Relaxed structures from a DFT study of interstitial O near the interface of amorphous HfO2 on amorphous In3GaZn2O8

They can include metastable forms and reference structures, such as a clean host or a free molecule. Learned potentials proposed many of the starting structures, and made any amorphous part.

A periodic cell (Ga20Hf80In60O321Zn40, charge +1, net moment 1 μB), relaxed in HSE06:
521
Lattice="11 11 0 -11 11 0 0 0 26.6804" pbc="T T T"
O 4.342 5.778 0.332
In 1.719 9.246 0.264
O 4.35 16.77 0.325
In 1.723 20.239 0.278
O -5.952 11.019 0.53
O 5.05 11.024 0.532
Ga 0.84 4.074 0.745
O -7.516 8.283 0.724
O 3.476 8.286 0.725
Ga 0.831 15.079 0.755
O -0.481 5.397 0.913
O -0.492 16.395 0.919
In -1.355 1.823 0.952
In -1.361 12.825 0.954
O 0.405 7.792 1.119
Zn -5.929 12.884 1.085
Zn 5.068 12.884 1.104
O 0.41 18.784 1.123
O -3.974 5.31 1.426
Zn -4.093 7.396 1.417
Zn 6.912 7.405 1.427
O -3.966 16.312 1.438
O -3.569 9.665 1.47
O 7.437 9.663 1.472
O -2.139 7.354 1.57
O -2.135 18.361 1.577
In -1.386 9.399 1.787
In -1.37 20.398 1.799
O 0.605 2.591 1.906
O 0.703 10.217 1.902
In -9.1 11.938 1.94
In 1.906 11.945 1.942
O 0.607 13.593 1.918
O 0.718 21.204 1.922
O 1.944 5.061 1.968
In -6.145 9.515 1.964
In 4.853 9.524 1.966
O 1.945 16.069 1.964
In 3.661 6.527 2.11
In 3.671 17.523 2.1
In -2.104 5.275 2.334
Zn -3.782 11.412 2.29
Zn 7.22 11.411 2.28
Ga 0.732 6.457 2.39
O -7.441 13.159 2.411
O 3.568 13.152 2.437
Zn -5.065 15.135 2.445
Zn 5.939 15.131 2.444
In -2.095 16.28 2.355
Ga 0.744 17.466 2.409
O -1.763 11.413 2.479
O 9.245 11.409 2.48
O -4.572 13.28 2.518
O 6.452 13.286 2.501
O -1.826 3.216 2.761
O -5.613 7.626 2.765
O 5.38 7.632 2.759
O -1.823 14.215 2.768
O -7.879 10.409 2.944
O 3.117 10.411 2.929
Zn 3.024 3.816 3.269
O 2.11 7.353 3.27
Zn 3.026 14.821 3.26
O 2.137 18.354 3.275
O 4.602 5.041 3.45
O 4.608 16.04 3.447
O -5.219 10.699 3.556
O 5.776 10.716 3.552
O -0.497 5.951 3.652
In 1.529 9.251 3.688
O -0.497 16.986 3.662
In 1.565 20.241 3.744
Zn -6.757 11.869 3.804
O -0.752 9.097 3.878
Zn 4.212 11.846 3.856
Zn 7.776 13.424 3.949
O -0.71 20.109 3.902
In -0.006 3.394 3.98
Zn -3.228 13.445 3.953
In 0.009 14.345 3.999
O -3.095 5.641 4.226
O -3.092 16.652 4.235
O 0.646 1.319 4.302
O 0.666 12.278 4.309
In -1.056 11.118 4.516
In 9.956 11.124 4.52
In -5.232 6.58 4.658
In 5.767 6.604 4.654
In -1.768 7.387 4.661
In -1.757 18.407 4.671
O 1.85 3.971 4.769
O 1.855 14.986 4.751
O -3.727 8.094 4.906
O 7.285 8.117 4.864
O -2.991 11.683 4.936
O 8.027 11.677 4.94
In -4.366 9.941 5.333
In 6.634 9.951 5.326
O -7.545 12.334 5.45
O 3.472 12.322 5.519
O -1.194 3.693 5.64
O -1.188 14.679 5.639
O 3.82 6.942 5.653
O 1.838 9.331 5.736
O -3.92 14.125 5.658
O 7.079 14.083 5.658
O 3.857 17.881 5.74
Ga -2.904 4.651 5.828
O -9.121 9.189 5.811
Ga -2.891 15.676 5.836
In 2.582 5.306 6.179
In -9.478 12.238 6.225
In 2.615 16.227 6.215
O -4.68 5.473 6.319
O -6.262 9.712 6.349
O 4.745 9.719 6.33
In 1.526 12.103 6.257
O -4.67 16.547 6.34
O -1.082 7.915 6.535
Ga 3.342 8.495 6.51
O -0.371 11.032 6.531
O 10.703 11.031 6.533
Ga -7.602 8.429 6.6
O -1.101 18.953 6.554
Ga -6.752 11.431 6.841
Zn -5.48 14.639 6.842
Zn 5.51 14.569 6.834
Ga 4.255 11.409 6.928
In 7.636 12.435 6.935
In -3.355 12.453 6.916
Zn 0.313 9.178 6.974
Zn 0.329 20.174 6.99
O -3.578 10.393 7.218
O 7.469 10.372 7.201
O -5.427 12.592 7.317
O 3.839 4.313 7.435
O -2.205 5.323 7.443
O 5.583 12.56 7.407
O -2.172 16.329 7.431
O 1.014 5.526 7.466
O 3.835 15.198 7.477
O 1.026 16.505 7.466
In -0.44 3.998 7.657
In -0.432 14.962 7.664
O 0.843 2.295 7.907
Ga -1.829 7.054 7.931
O 2.732 11.275 7.922
O -8.259 11.369 7.874
O 0.845 13.241 7.918
Ga -1.851 18.059 7.928
O -1.913 2.296 8.069
Zn -4.529 5.994 8.13
O -1.933 13.319 8.075
O 2.796 8.122 8.233
Zn -4.6 17.094 8.155
O -8.017 8.099 8.415
In -0.704 11.589 8.573
In 10.312 11.561 8.55
O -3.443 7.556 8.72
O 7.555 7.581 8.743
O 6.37 15.025 8.79
O -4.654 15.13 8.786
O 0.454 9.768 8.863
O 0.575 20.755 8.905
Zn 1.472 6.73 8.969
Zn 1.41 17.64 8.996
In -3.961 9.65 9.085
In 7.069 9.688 9.09
O -0.581 7.023 9.292
Zn -5.552 12.332 9.292
Zn -8.885 13.048 9.339
O -0.594 18.021 9.271
Zn 5.45 12.309 9.421
Zn 2.12 12.927 9.371
In 4.309 4.575 9.462
In 2.6 9.777 9.538
In -8.303 9.949 9.47
In 4.347 15.4 9.511
O -6.018 10.431 9.584
O 5.053 10.38 9.576
O -5.676 6.357 9.722
O 9.107 10.035 9.713
O -6.979 13.535 9.708
In -2.953 3.325 9.76
O -0.962 4.234 9.785
O 5.276 6.492 9.81
O -1.982 10.061 9.754
O 7.321 12.222 9.757
O -3.726 12.301 9.757
In -2.985 14.385 9.757
O -0.97 15.245 9.784
O 3.997 13.415 9.901
O 2.653 5.681 10.245
O 2.698 16.583 10.194
Ga -0.512 8.81 10.258
Ga -0.435 19.762 10.267
O -0.53 1.215 10.49
O -0.583 12.215 10.522
In -7.26 7.315 10.625
O 1.336 8.067 10.715
O 2.298 11.436 10.748
Ga -1.214 5.903 10.771
O -8.586 11.549 10.789
Ga -1.197 16.9 10.783
O 1.319 18.837 10.758
In -4.026 7.02 10.981
In 7.015 7.09 10.984
In 3.771 7.192 11.146
O -4.417 9.035 11.101
O 1.696 3.018 11.151
O -3.005 5.242 11.155
O 6.727 9.13 11.192
In 8.573 11.551 11.248
O 1.643 13.96 11.175
O -2.999 16.289 11.17
O -1.873 7.653 11.307
In -2.478 11.612 11.263
O -1.814 18.662 11.316
O -7.483 9.124 11.489
O 3.602 9.16 11.534
Ga 5.193 10.134 11.535
In -0.344 3.042 11.581
Ga -5.874 10.104 11.56
In -0.385 14.035 11.614
Zn -10.228 11.352 11.742
In -7.231 13.055 11.699
O -2.424 2.684 11.79
Zn 0.736 11.378 11.85
O -2.484 13.73 11.779
In 3.546 12.897 11.938
O 4.095 4.152 12.036
O -0.111 20.651 12.046
In 2.038 4.8 12.14
O -0.231 9.681 12.069
O 4.017 15.021 12.131
In 2.044 15.792 12.08
O -0.131 5.248 12.156
O -5.583 11.871 12.233
O 5.443 11.884 12.239
O -0.12 16.221 12.159
O -5.727 6.739 12.437
O 5.426 6.783 12.539
In 1.298 8.332 12.787
In 1.388 19.284 12.802
Zn -2.959 4.194 12.9
Zn -2.923 15.242 12.923
O -2.944 10.705 13.036
O -0.055 1.467 13.122
In -1.909 8.788 13.064
O 8.249 10.735 13.092
In -1.829 19.76 13.084
O 2.596 6.602 13.159
O -0.214 12.482 13.168
Ga 4.964 16.097 13.222
Ga 5.019 5.127 13.261
O 2.283 17.435 13.446
O -5.723 9.783 13.574
O 2.597 11.98 13.567
O -8.112 12.799 13.625
O 5.223 9.861 13.677
O -4.596 15.09 13.799
O 6.377 15.1 13.783
O -0.329 7.516 13.854
Zn -5.156 7.932 13.902
O -8.494 11.569 13.858
O 1.203 14.866 13.933
O -0.298 18.517 13.89
O 1.115 3.944 13.967
O -3.298 7.687 14.045
Zn 5.889 8.06 14.001
O 7.745 7.755 14.104
Hf -4.651 11.402 14.208
Hf 6.331 11.44 14.246
Zn 3.378 10.354 14.334
O -1.862 4.66 14.427
Hf -0.071 5.603 14.38
O -1.743 15.624 14.406
Hf 0.064 16.599 14.369
Zn 9.683 11.614 14.528
O 2.232 8.764 14.639
Zn -1.26 11.71 14.725
Hf 1.16 12.999 14.691
Hf 0.997 2.053 14.803
Zn -7.197 9.793 14.85
O 2.174 19.697 14.753
O 4.319 5.304 14.98
O 4.353 16.323 14.992
O -5.769 12.927 15.111
O 5.186 12.933 15.096
Hf 3.123 7.001 15.34
O -10.673 10.946 15.445
O 0.448 10.919 15.398
O -2.99 11.426 15.441
O 8.02 11.485 15.417
Hf 3.057 17.876 15.409
O -0.726 2.45 15.621
Zn -2.725 6.723 15.551
O -6.196 8.047 15.611
Zn -2.671 17.743 15.577
O 4.881 7.978 15.674
O -0.594 13.409 15.686
O 1.463 5.93 15.807
Hf -5.172 14.909 15.774
Hf 5.803 14.896 15.763
O 1.501 16.755 15.962
O -5.329 10.667 16.064
O 5.807 10.768 16.187
O 2.436 13.367 16.237
O -1.011 5.977 16.272
O 3.094 10.723 16.288
O -8.616 13.351 16.258
O -0.961 16.974 16.253
O -4.018 5.426 16.387
O -7.983 10.733 16.358
O -3.499 13.835 16.392
O 7.443 13.821 16.418
Hf -1.722 14.904 16.419
O -4.039 16.466 16.367
Hf -1.822 3.925 16.453
Hf 1.358 9.741 16.691
Hf 1.253 20.736 16.68
Hf -6.705 12.235 16.834
Hf 4.31 12.217 16.857
O -3.364 7.931 17.055
O 7.625 7.942 17.075
Hf -5.181 8.919 17.215
Hf 5.791 8.94 17.209
O 2.463 7.832 17.253
Hf 7.775 11.941 17.343
O -6.381 14.389 17.311
O 4.643 14.409 17.334
O 2.45 18.788 17.322
O -0.216 8.302 17.394
Hf -3.194 11.982 17.36
O -0.241 19.293 17.411
O 0.119 4.098 17.576
Hf 0.642 6.43 17.643
O 0.104 15.102 17.629
O -1.539 10.704 17.696
O 9.443 10.694 17.703
Hf 0.617 17.417 17.711
Hf 2 3.324 17.938
Hf 1.989 14.322 17.913
O -2.379 4.671 18.249
O -2.369 15.672 18.209
O -1.773 2.091 18.273
Hf -1.963 8.821 18.345
O -5.079 12.266 18.264
O 5.923 12.279 18.33
O -1.767 13.087 18.293
Hf -3.92 17.026 18.339
Hf -3.931 6.026 18.356
O -5.728 7.358 18.372
O 5.295 7.399 18.436
Hf -1.998 19.821 18.374
O -6.507 9.861 18.522
O 4.475 9.904 18.535
O -3.809 10.034 18.478
O 7.192 10.031 18.529
O -9.759 10.672 18.488
O 1.279 10.682 18.486
O 2.165 5.197 18.707
O -7.649 12.889 18.683
O 3.348 12.902 18.684
O 2.159 16.164 18.761
O 0.883 2.14 19.141
O 0.888 13.142 19.148
Hf -0.54 0.57 19.258
Hf -0.519 11.571 19.258
O -5.043 15.797 19.277
O 5.966 15.821 19.338
Hf -0.948 3.684 19.444
Hf -7.432 8.126 19.359
Hf 3.622 8.157 19.415
Hf -5.772 13.99 19.437
Hf 5.226 14.006 19.449
O -0.318 5.889 19.502
O -2.673 7.203 19.5
Hf -0.967 14.687 19.457
O -0.335 16.871 19.537
O -2.669 18.191 19.512
O 1.511 7.737 19.759
O 1.466 18.708 19.761
O -0.986 9.487 20.004
Hf -5.125 10.673 20.031
Hf 5.878 10.705 20.041
O -1.013 20.498 20.03
Hf -8.519 11.668 20.087
Hf 2.488 11.69 20.1
O -4.183 13.434 20.489
O 6.812 13.452 20.515
Hf 1.526 5.796 20.641
O -1.173 1.957 20.727
O -2.277 4.506 20.746
O 3.626 6.554 20.66
O -8.295 9.7 20.72
O -6.491 12.019 20.712
O 4.503 12.046 20.732
O -1.18 12.947 20.73
O -2.317 15.512 20.733
Hf 1.514 16.775 20.671
O 3.612 17.577 20.661
O 2.712 9.729 20.76
O -5.93 9.023 20.907
O 5.058 9.03 20.913
O 0.496 4.003 21.03
O -10.368 11.188 21.017
O 0.631 11.192 21.018
Hf -1.702 6.354 21.139
O -6.69 14.683 21.148
O 0.461 15 21.065
Hf 0.707 9.082 21.202
O 4.288 14.695 21.154
Hf -1.714 17.346 21.162
Hf 0.691 20.075 21.203
O -3.669 10.626 21.351
O 7.306 10.64 21.391
O -8.697 12.923 21.71
O 2.294 12.934 21.728
O 0.106 6.988 21.881
O 0.096 17.982 21.904
Hf -3.529 14.476 21.992
Hf 7.483 14.492 22.002
Hf 0.325 2.156 22.086
O -2.954 7.618 22.103
Hf 0.312 13.151 22.096
O -2.969 18.617 22.109
Hf 4.39 5.49 22.237
Hf 4.394 16.497 22.227
O -4.588 5.216 22.389
O -4.592 16.206 22.391
O 2.255 5.638 22.539
Hf -7.1 9.131 22.588
Hf 3.899 9.146 22.611
O 2.261 16.644 22.555
Hf -2.791 9.532 22.663
Hf 8.208 9.532 22.672
Hf -6.85 13.14 22.652
Hf 4.15 13.156 22.66
O 1.963 8.564 22.831
O -0.777 9.407 22.803
O 1.958 19.568 22.821
O -0.777 20.402 22.811
O -2.139 5.372 23.083
O -6.793 11.027 23.114
O 4.206 11.043 23.128
O -2.147 16.37 23.086
O -2.112 2.625 23.289
O -6.209 7.372 23.273
O 4.796 7.375 23.276
O -4.811 13.35 23.252
O 6.191 13.364 23.265
O -2.119 13.627 23.283
O 4.033 4.042 23.635
O 4.041 15.057 23.638
O 0.596 0.685 23.726
O 0.599 11.681 23.731
O 0.426 3.255 23.818
Hf -3.728 6.591 23.803
Hf 1.354 6.867 23.828
O 0.419 14.251 23.83
Hf -3.739 17.59 23.808
Hf 1.35 17.878 23.84
O -2.385 10.922 24.248
O -3.719 8.653 24.264
O 7.285 8.65 24.272
O 8.62 10.918 24.256
Hf -1.283 4.218 24.553
O -7.792 12.814 24.555
O 3.211 12.835 24.568
Hf -1.286 15.218 24.556
Hf -0.49 10.254 24.693
Hf -3.469 12.708 24.682
Hf 7.535 12.709 24.682
Hf -0.484 21.253 24.697
O -7.252 9.199 24.845
O -0.062 5.915 24.91
O 3.751 9.211 24.855
O -4.865 11.198 24.943
O 6.141 11.198 24.946
O -0.068 16.916 24.913
O -5.235 5.811 25
O 5.753 5.804 25.004
O 2.816 6.312 25.048
O 2.81 17.312 25.06
O 0.59 8.512 25.244
O 0.598 19.512 25.249
Hf 1.175 1.905 25.261
Hf -6.873 11.111 25.263
Hf 4.134 11.128 25.27
Hf 1.171 12.905 25.27
O -2.958 3.512 25.496
O -2.578 6.257 25.486
O -2.961 14.511 25.493
O -2.587 17.255 25.491
Hf 3.86 4.346 25.603
Hf -6.504 7.394 25.588
Hf 4.494 7.401 25.599
Hf 3.848 15.338 25.604
Hf -3.703 9.897 26.076
Hf 7.305 9.897 26.079
O -0.143 0.575 26.202
O -0.4 3.127 26.206
O -1.7 9.157 26.216
O -0.151 11.574 26.2
O -0.406 14.126 26.215
O -1.692 20.156 26.221
O 2.172 3.517 26.272
Zn -4.246 4.689 26.305
O 2.162 14.516 26.284
Zn -4.23 15.702 26.312
Hf -0.966 7.118 26.358
O -5.721 14.191 26.39
O 5.268 14.186 26.397
Hf -0.97 18.114 26.369
O -8.615 11.292 26.511
O 2.382 11.3 26.511
O -4.952 8.307 26.556
O 6.05 8.306 26.558
O -3.05 11.966 26.634
O 7.956 11.966 26.637
